Relaxed structures: P4/mmm PdHg(101) on R-3m BaTiF6(01-12)

5 cells of PdHg(101) on 2 of BaTiF6(01-12), with [10-1] along [01-1-1]; the film is strained by +0.3% and −3.0% in the plane and +1.8% along its normal. The learned potential PET-MAD placed the film on the substrate, for up to three pairs of terminations. DFT then relaxed up to 6 Å on each side of the interface, with the rest of the substrate held and the rest of the film rigid, and the same atoms of each slab alone.

The interface (12 Ba, 72 F, 25 Hg, 25 Pd and 12 Ti atoms), relaxed in r2SCAN+rVV10:
146
Lattice="4.8692 0 0 0 14.6916 0 0 0 44.8" pbc="T T F"
F 3.099 0.005 7.01
F 3.099 7.351 7.01
F 0.161 1.454 8.106
F 0.159 5.893 8.106
F 0.161 8.8 8.106
F 0.159 13.238 8.106
Ti 3.955 0 8.571
Ti 3.955 7.346 8.571
Ba 1.547 3.671 8.92
Ba 1.547 11.016 8.92
F 2.718 1.282 9.317
F 2.719 6.064 9.318
F 2.718 8.627 9.317
F 2.719 13.41 9.318
F 3.916 3.671 10.125
F 3.916 11.017 10.125
F 4.707 0.004 10.344
F 4.707 7.35 10.344
F 0.954 2.392 11.271
F 0.951 4.954 11.27
F 0.954 9.738 11.271
F 0.951 12.3 11.27
Ba 2.198 0 11.753
Ba 2.198 7.346 11.753
Ti 4.612 3.672 11.9
Ti 4.612 11.018 11.9
F 3.407 2.387 12.47
F 3.404 4.955 12.468
F 3.407 9.733 12.47
F 3.404 12.301 12.468
F 4.543 0 13.28
F 4.543 7.346 13.28
F 0.493 3.673 13.593
F 0.493 11.019 13.593
F 1.625 1.294 14.381
F 1.625 6.052 14.381
F 1.625 8.639 14.381
F 1.625 13.398 14.381
Ti 0.419 0 14.999
Ba 2.854 3.673 14.999
Ti 0.419 7.346 14.999
Ba 2.854 11.019 14.999
F 4.082 1.294 15.617
F 4.082 6.052 15.617
F 4.082 8.639 15.617
F 4.082 13.398 15.617
F 0.346 3.673 16.406
F 0.346 11.019 16.406
F 1.165 0 16.718
F 1.165 7.346 16.718
F 2.297 2.379 17.506
F 2.297 4.967 17.506
F 2.297 9.725 17.506
F 2.297 12.312 17.506
Ba 3.526 0 18.125
Ti 1.091 3.673 18.125
Ba 3.526 7.346 18.125
Ti 1.091 11.019 18.125
F 4.754 2.379 18.743
F 4.754 4.967 18.743
F 4.754 9.725 18.743
F 4.754 12.312 18.743
F 1.017 0 19.531
F 1.017 7.346 19.531
F 1.837 3.673 19.844
F 1.837 11.019 19.844
F 2.957 1.283 20.661
F 2.969 6.072 20.663
F 2.953 8.636 20.663
F 2.965 13.411 20.664
Ti 1.749 7.348 21.243
Ti 1.75 14.69 21.243
Ba 4.194 3.671 21.28
Ba 4.196 11.017 21.298
F 0.531 1.272 21.848
F 0.553 6.056 21.854
F 0.523 8.615 21.851
F 0.544 13.405 21.855
F 1.679 3.657 22.664
F 1.698 11.002 22.667
F 2.42 0.004 23.025
F 2.419 7.362 23.025
F 3.67 2.388 23.667
F 3.649 4.969 23.652
F 3.679 9.737 23.707
F 3.659 12.31 23.689
Ba 4.777 0 24.27
Ba 4.777 7.343 24.269
Ti 2.442 3.672 24.392
Ti 2.437 11.019 24.414
F 1.343 12.427 24.938
F 1.377 2.258 24.968
F 1.357 5.075 24.955
F 1.361 9.603 24.953
F 3.457 3.688 25.903
F 3.385 11.039 25.969
Hg 1.083 8.051 27.882
Hg 1.083 13.922 27.883
Hg 1.076 2.158 27.975
Hg 1.076 5.124 27.98
Hg 1.071 10.985 28.053
Pd 3.495 0.684 28.196
Pd 3.495 6.599 28.2
Pd 3.489 9.484 28.23
Pd 3.489 12.487 28.229
Pd 3.477 3.639 28.251
Pd 1.601 0.702 30.488
Hg 4.047 2.167 30.502
Pd 1.585 3.64 30.471
Hg 4.047 5.113 30.503
Pd 1.601 6.579 30.489
Hg 4.061 8.044 30.497
Pd 1.592 9.506 30.484
Hg 4.038 10.986 30.507
Pd 1.592 12.467 30.483
Hg 4.06 13.929 30.496
Pd 4.52 0.702 32.862
Hg 2.085 2.171 32.862
Pd 4.52 3.641 32.862
Hg 2.085 5.11 32.862
Pd 4.52 6.579 32.862
Hg 2.085 8.048 32.862
Pd 4.52 9.517 32.862
Hg 2.085 10.986 32.862
Pd 4.52 12.456 32.862
Hg 2.085 13.925 32.862
Pd 2.597 0.703 35.25
Hg 0.135 2.171 35.23
Pd 2.597 3.641 35.25
Hg 0.135 5.109 35.23
Pd 2.597 6.58 35.25
Hg 0.135 8.048 35.23
Pd 2.597 9.518 35.25
Hg 0.135 10.986 35.23
Pd 2.597 12.456 35.25
Hg 0.135 13.924 35.23
Pd 0.631 0.7 37.525
Pd 0.631 3.638 37.525
Pd 0.631 6.577 37.525
Pd 0.631 9.515 37.525
Pd 0.631 12.453 37.525
Hg 3.042 2.168 37.804
Hg 3.042 5.106 37.804
Hg 3.042 8.044 37.804
Hg 3.042 10.983 37.804
Hg 3.042 13.921 37.804

The strained slab of P4/mmm PdHg(101) alone (25 Hg and 25 Pd atoms), relaxed in r2SCAN+rVV10:
50
Lattice="4.8692 0 0 0 14.6916 0 0 0 23.04" pbc="T T F"
Hg 1.028 2.17 6.586
Hg 1.027 5.109 6.586
Hg 1.027 8.047 6.587
Hg 1.029 10.985 6.587
Hg 1.029 13.924 6.587
Pd 3.437 0.701 6.892
Pd 3.436 3.639 6.892
Pd 3.435 6.578 6.892
Pd 3.436 9.516 6.892
Pd 3.437 12.454 6.892
Pd 1.544 0.702 9.136
Pd 1.544 3.64 9.137
Pd 1.544 6.578 9.137
Pd 1.544 9.517 9.137
Pd 1.543 12.455 9.136
Hg 4.005 2.171 9.162
Hg 4.005 5.109 9.162
Hg 4.005 8.047 9.162
Hg 4.004 10.985 9.162
Hg 4.004 13.924 9.162
Pd 4.451 0.702 11.522
Hg 2.017 2.171 11.522
Pd 4.451 3.64 11.522
Hg 2.017 5.109 11.522
Pd 4.451 6.579 11.522
Hg 2.017 8.048 11.522
Pd 4.451 9.517 11.522
Hg 2.017 10.986 11.522
Pd 4.451 12.455 11.522
Hg 2.017 13.925 11.522
Pd 2.528 0.703 13.909
Hg 0.066 2.171 13.89
Pd 2.528 3.641 13.909
Hg 0.066 5.109 13.89
Pd 2.528 6.58 13.909
Hg 0.066 8.047 13.89
Pd 2.528 9.518 13.909
Hg 0.066 10.986 13.89
Pd 2.528 12.456 13.909
Hg 0.066 13.924 13.89
Pd 0.562 0.7 16.185
Pd 0.562 3.638 16.185
Pd 0.562 6.576 16.185
Pd 0.562 9.515 16.185
Pd 0.562 12.453 16.185
Hg 2.973 2.167 16.464
Hg 2.973 5.106 16.464
Hg 2.973 8.044 16.464
Hg 2.973 10.982 16.464
Hg 2.973 13.921 16.464
